Relaxed structures: P-3m1 SrMg2As2(0001) on P63mc CdSe(0001)A

4 cells of SrMg2As2(0001) on 4 of CdSe(0001)A, with [1-210] along [11-20]; the film is strained by −1.7% and −1.7% in the plane and +1.0% along its normal. The learned potential PET-MAD placed the film on the substrate, for up to three pairs of terminations. DFT then relaxed up to 6 Å on each side of the interface, with the rest of the substrate held and the rest of the film rigid, and the same atoms of each slab alone.

The interface (24 As, 28 Cd, 24 Mg, 28 Se and 12 Sr atoms), relaxed in r2SCAN+rVV10:
116
Lattice="8.6569 0 0 -4.3285 7.4971 0 0 0 60.48" pbc="T T F"
Se 2.164 1.189 7.775
Se -0.056 5.033 7.778
Se 4.388 5.036 7.78
Cd 0.44 2.755 8.86
Cd 3.894 2.754 8.854
Cd 2.164 5.75 8.853
Cd -2.161 6.254 8.864
Se 4.327 2.504 11.45
Se 2.164 6.253 11.448
Se -0.002 2.505 11.452
Se -2.165 6.254 11.522
Cd 2.163 1.253 12.342
Cd 6.491 1.254 12.336
Cd -0.002 5.006 12.342
Cd 4.331 5.004 12.342
Se 2.164 1.25 14.991
Se 6.493 1.25 14.991
Se 0 4.998 14.991
Se 4.329 4.998 14.991
Cd 0 2.499 15.863
Cd 4.329 2.499 15.863
Cd -2.164 6.248 15.863
Cd 2.164 6.248 15.863
Se 0 2.499 18.515
Se 4.329 2.499 18.515
Se -2.164 6.248 18.515
Se 2.164 6.248 18.515
Cd 2.164 1.25 19.387
Cd 6.493 1.25 19.387
Cd 0 4.998 19.387
Cd 4.329 4.998 19.387
Se 2.164 1.25 22.04
Se 6.493 1.25 22.04
Se 0 4.998 22.04
Se 4.329 4.998 22.04
Cd 0 2.499 22.912
Cd 4.329 2.499 22.912
Cd -2.164 6.248 22.912
Cd 2.164 6.248 22.912
Se 0 2.499 25.564
Se 4.329 2.499 25.564
Se -2.164 6.248 25.564
Se 2.164 6.248 25.564
Cd 2.229 1.212 26.392
Cd 6.424 1.212 26.392
Cd -0.002 5.076 26.391
Cd 4.326 5 26.601
Cd 0.005 2.498 28.767
Se 2.344 1.146 28.997
Se 6.319 1.142 28.995
Se 0.006 5.205 28.994
Se 4.33 4.997 29.384
Cd 4.336 2.415 30.292
Cd -2.089 6.282 30.292
Cd 2.098 6.286 30.295
Se -0.02 2.511 31.299
Mg 4.328 4.998 32.391
Mg 1.831 1.442 32.706
Mg 6.81 1.436 32.719
Mg -0.003 4.631 32.718
As 4.322 2.469 33.049
As -2.141 6.268 33.049
As 2.134 6.265 33.05
As -0.002 2.5 34.389
Sr 4.322 0.004 35.263
Sr 2.249 3.802 35.484
Sr 6.4 3.801 35.483
Sr 4.325 7.397 35.484
As 2.192 1.233 37.361
As 6.455 1.233 37.363
As -0.005 5.038 37.363
As 4.323 5.001 37.408
Mg -0.006 2.502 38.185
Mg 4.323 2.502 38.185
Mg -2.17 6.251 38.185
Mg 2.158 6.251 38.185
Mg 2.158 1.253 40.088
Mg 6.487 1.253 40.088
Mg -0.006 5.001 40.088
Mg 4.322 5.001 40.088
As -0.006 2.502 40.906
As 4.322 2.502 40.906
As -2.17 6.251 40.906
As 2.158 6.251 40.906
Sr 4.322 0.003 42.867
Sr 8.651 0.003 42.867
Sr 2.158 3.752 42.867
Sr 6.487 3.752 42.867
As 2.158 1.253 44.828
As 6.487 1.253 44.828
As -0.006 5.001 44.828
As 4.323 5.001 44.828
Mg -0.006 2.502 45.647
Mg 4.323 2.502 45.647
Mg -2.17 6.251 45.647
Mg 2.158 6.251 45.647
Mg 2.158 1.253 47.549
Mg 6.487 1.253 47.549
Mg -0.006 5.001 47.549
Mg 4.322 5.001 47.549
As -0.006 2.502 48.367
As 4.322 2.502 48.367
As -2.17 6.251 48.367
As 2.158 6.251 48.367
Sr 4.32 0.006 50.308
Sr 8.648 0.006 50.308
Sr 2.155 3.755 50.308
Sr 6.484 3.755 50.308
As 2.155 1.251 52.334
As 6.484 1.251 52.334
As -0.009 5 52.334
As 4.32 5 52.334
Mg -0.01 2.5 52.961
Mg 4.318 2.5 52.961
Mg -2.175 6.249 52.961
Mg 2.154 6.249 52.961

The strained slab of P-3m1 SrMg2As2(0001) alone (24 As, 24 Mg and 12 Sr atoms), relaxed in r2SCAN+rVV10:
60
Lattice="8.6569 0 0 -4.3285 7.4971 0 0 0 33.6" pbc="T T F"
Mg 2.154 1.259 6.706
Mg 6.485 1.258 6.706
Mg -0.008 5.008 6.706
Mg 4.32 5.007 6.706
As -0.009 2.508 7.337
As 4.32 2.507 7.337
As -2.172 6.256 7.337
As 2.157 6.255 7.338
Sr 4.322 0.007 9.359
Sr 8.651 0.007 9.359
Sr 2.157 3.755 9.359
Sr 6.486 3.755 9.358
As 2.159 1.255 11.297
As 6.488 1.255 11.298
As -0.004 5.002 11.298
As 4.324 5.002 11.297
Mg -0.004 2.504 12.119
Mg 4.324 2.504 12.119
Mg -2.168 6.253 12.119
Mg 2.16 6.253 12.119
Mg 2.16 1.255 14.021
Mg 6.488 1.255 14.021
Mg -0.004 5.003 14.021
Mg 4.324 5.003 14.021
As -0.004 2.504 14.839
As 4.324 2.504 14.839
As -2.168 6.253 14.839
As 2.16 6.253 14.839
Sr 4.324 0.005 16.8
Sr 8.653 0.005 16.8
Sr 2.16 3.754 16.8
Sr 6.488 3.754 16.8
As 2.16 1.255 18.762
As 6.489 1.255 18.762
As -0.004 5.003 18.762
As 4.324 5.003 18.762
Mg -0.004 2.504 19.58
Mg 4.324 2.504 19.58
Mg -2.168 6.253 19.58
Mg 2.16 6.253 19.58
Mg 2.16 1.255 21.483
Mg 6.488 1.255 21.483
Mg -0.004 5.003 21.483
Mg 4.324 5.003 21.483
As -0.004 2.504 22.301
As 4.324 2.504 22.301
As -2.168 6.253 22.301
As 2.16 6.253 22.301
Sr 4.322 0.008 24.242
Sr 8.65 0.008 24.242
Sr 2.157 3.756 24.242
Sr 6.486 3.756 24.242
As 2.157 1.253 26.267
As 6.486 1.253 26.267
As -0.007 5.002 26.267
As 4.322 5.002 26.267
Mg -0.009 2.502 26.894
Mg 4.32 2.502 26.894
Mg -2.173 6.251 26.894
Mg 2.155 6.251 26.894
